Relaxed surfaces of TiO2 (I41/amd)

Miller indices refer to the conventional cell with roughly a = 3.8 Å, c = 9.6 Å. A slab's termination, or an adsorbate's site, needn't be the most stable one. Unless it was free, the lattice is the bulk crystal's, which may come from another functional.

A (101) slab with H added as an adsorbate (HO24Ti12, net moment 1 μB), relaxed in r2SCAN+U with the first 12 atoms held:
37
Lattice="1.8919 5.1644 0 -7.5678 0 0 0 0 24.0785" pbc="T T F"
O -5.682 2.238 6.135
O -1.898 2.238 6.135
O -3.787 4.343 6.815
O -0.004 4.343 6.814
Ti -5.68 3.832 7.029
Ti -1.896 3.832 7.029
O -3.789 0.641 7.512
O -0.005 0.64 7.512
Ti -5.679 1.043 7.528
Ti -1.895 1.043 7.529
O -5.679 2.854 8.52
O -1.894 2.854 8.52
O -5.68 0.6 9.589
O -1.905 0.603 9.582
Ti -1.893 2.347 10.488
Ti -5.694 2.356 10.484
O 0 2.779 10.478
O -3.791 2.731 10.56
O -5.677 4.253 11.057
O -1.897 4.277 11.058
Ti -3.786 4.636 11.088
Ti 0.002 4.643 11.089
O -5.779 1.257 12.016
O -1.79 1.254 11.994
O -0.01 4.124 13.064
O -3.759 4.173 13.05
Ti -5.56 0.83 13.982
Ti -1.953 0.799 13.98
O -3.799 1.19 13.984
O 0.029 1.016 14.505
Ti -3.754 3.217 14.562
Ti 0 3.206 14.611
O -1.902 2.634 14.722
O -5.657 2.662 14.711
H 0.028 0.521 15.341
O -0.009 4.682 15.521
O -3.712 4.755 15.46

A (101) slab with H added as an adsorbate (HO24Ti12, net moment 1 μB), relaxed in r2SCAN+U with the first 12 atoms held:
37
Lattice="1.8919 5.1644 0 -7.5678 0 0 0 0 24.0785" pbc="T T F"
O -5.682 2.238 6.135
O -1.898 2.238 6.135
O -3.787 4.343 6.815
O -0.004 4.343 6.814
Ti -5.68 3.832 7.029
Ti -1.896 3.832 7.029
O -3.789 0.641 7.512
O -0.005 0.64 7.512
Ti -5.679 1.043 7.528
Ti -1.895 1.043 7.529
O -5.679 2.854 8.52
O -1.894 2.854 8.52
O -5.678 0.599 9.589
O -1.909 0.602 9.579
Ti -5.673 2.355 10.486
Ti -1.902 2.362 10.493
O -3.781 2.763 10.526
O -0.005 2.754 10.515
O -5.679 4.268 11.052
O -1.893 4.255 11.089
Ti 0.005 4.648 11.068
Ti -3.782 4.662 11.118
O -1.895 1.242 11.997
O -5.647 1.271 11.991
O 0.026 4.148 13.058
O -3.829 4.188 13.101
Ti -5.673 0.68 14.023
Ti -1.88 0.807 14.02
O 0.04 1.258 14.004
O -3.791 1.2 14.095
Ti -0.076 3.172 14.548
Ti -3.754 3.122 14.675
O -1.837 2.642 14.805
O -5.744 2.594 15.228
O 0.024 4.794 15.43
O -3.792 4.823 15.5
H -5.782 2.359 16.164

A (101) slab with H added as an adsorbate (HO24Ti12, net moment 1 μB), relaxed in r2SCAN+U with the first 12 atoms held:
37
Lattice="1.8919 5.1644 0 -7.5678 0 0 0 0 24.0785" pbc="T T F"
O -5.682 2.238 6.135
O -1.898 2.238 6.135
O -3.787 4.343 6.815
O -0.004 4.343 6.814
Ti -5.68 3.832 7.029
Ti -1.896 3.832 7.029
O -3.789 0.641 7.512
O -0.005 0.64 7.512
Ti -5.679 1.043 7.528
Ti -1.895 1.043 7.529
O -5.679 2.854 8.52
O -1.894 2.854 8.52
O -5.681 0.597 9.569
O -1.898 0.604 9.592
Ti -5.685 2.368 10.494
Ti -1.892 2.351 10.49
O -3.788 2.753 10.514
O 0 2.764 10.524
O -5.674 4.257 11.06
O -1.897 4.266 11.084
Ti -3.777 4.656 11.052
Ti -0.001 4.66 11.123
O -5.689 1.229 11.988
O -1.885 1.278 11.996
O -3.819 4.123 13.081
O 0.043 4.209 13.082
Ti -5.69 0.676 14.021
Ti -1.873 0.767 14.049
O -3.851 1.222 14.014
O 0.059 1.213 14.087
Ti -3.69 3.108 14.569
Ti -0.035 3.155 14.606
O -1.926 2.635 14.81
O -5.62 2.59 15.237
O -3.755 4.72 15.469
O -0.01 4.862 15.468
H -5.617 2.538 16.201

A (101) slab with H added as an adsorbate (HO24Ti12, net moment 1 μB), relaxed in r2SCAN+U with the first 12 atoms held:
37
Lattice="1.8919 5.1644 0 -7.5678 0 0 0 0 24.0785" pbc="T T F"
O -5.682 2.238 6.135
O -1.898 2.238 6.135
O -3.787 4.343 6.815
O -0.004 4.343 6.814
Ti -5.68 3.832 7.029
Ti -1.896 3.832 7.029
O -3.789 0.641 7.512
O -0.005 0.64 7.512
Ti -5.679 1.043 7.528
Ti -1.895 1.043 7.529
O -5.679 2.854 8.52
O -1.894 2.854 8.52
O -5.681 0.603 9.57
O -1.903 0.611 9.597
Ti -5.688 2.365 10.475
Ti -1.902 2.355 10.494
O -3.786 2.766 10.533
O -0.009 2.769 10.544
O -5.685 4.27 11.043
O -1.899 4.268 11.069
Ti -3.786 4.676 11.088
Ti -0.004 4.678 11.119
O -5.676 1.262 11.974
O -1.888 1.262 12.021
O -3.831 4.145 13.076
O 0.007 4.181 13.096
Ti -5.754 0.806 13.977
Ti -1.919 0.839 14.073
O -3.782 1.259 14.084
O -0.033 1.231 14.17
Ti -3.847 3.122 14.538
Ti -0.015 3.215 14.6
O -1.913 2.691 14.805
O -5.696 2.777 14.853
O -0.111 4.809 15.493
O -3.552 4.724 15.641
H -2.698 4.818 16.081

A (101) slab with H added as an adsorbate (HO24Ti12, net moment 1 μB), relaxed in r2SCAN+U with the first 12 atoms held:
37
Lattice="1.8919 5.1644 0 -7.5678 0 0 0 0 24.0785" pbc="T T F"
O -5.682 2.238 6.135
O -1.898 2.238 6.135
O -3.787 4.343 6.815
O -0.004 4.343 6.814
Ti -5.68 3.832 7.029
Ti -1.896 3.832 7.029
O -3.789 0.641 7.512
O -0.005 0.64 7.512
Ti -5.679 1.043 7.528
Ti -1.895 1.043 7.529
O -5.679 2.854 8.52
O -1.894 2.854 8.52
O -5.678 0.615 9.591
O -1.902 0.607 9.585
Ti -1.89 2.333 10.489
Ti -5.687 2.357 10.454
O -0.003 2.746 10.539
O -3.786 2.763 10.54
O -5.682 4.27 11.023
O -1.894 4.258 11.042
Ti -3.782 4.641 11.117
Ti -0.004 4.662 11.116
O -1.898 1.241 12.011
O -5.665 1.294 12.008
O -0.003 4.126 13.062
O -3.8 4.221 13.056
Ti -5.673 0.873 13.916
Ti -1.873 0.749 14.077
O -3.781 1.131 14.093
O 0.009 1.097 14.072
Ti -3.786 3.082 14.505
Ti -0.017 3.121 14.559
O -5.727 2.626 14.777
O -1.843 2.583 14.809
O -0.043 4.718 15.47
O -3.66 4.82 15.554
H -2.796 4.936 15.97
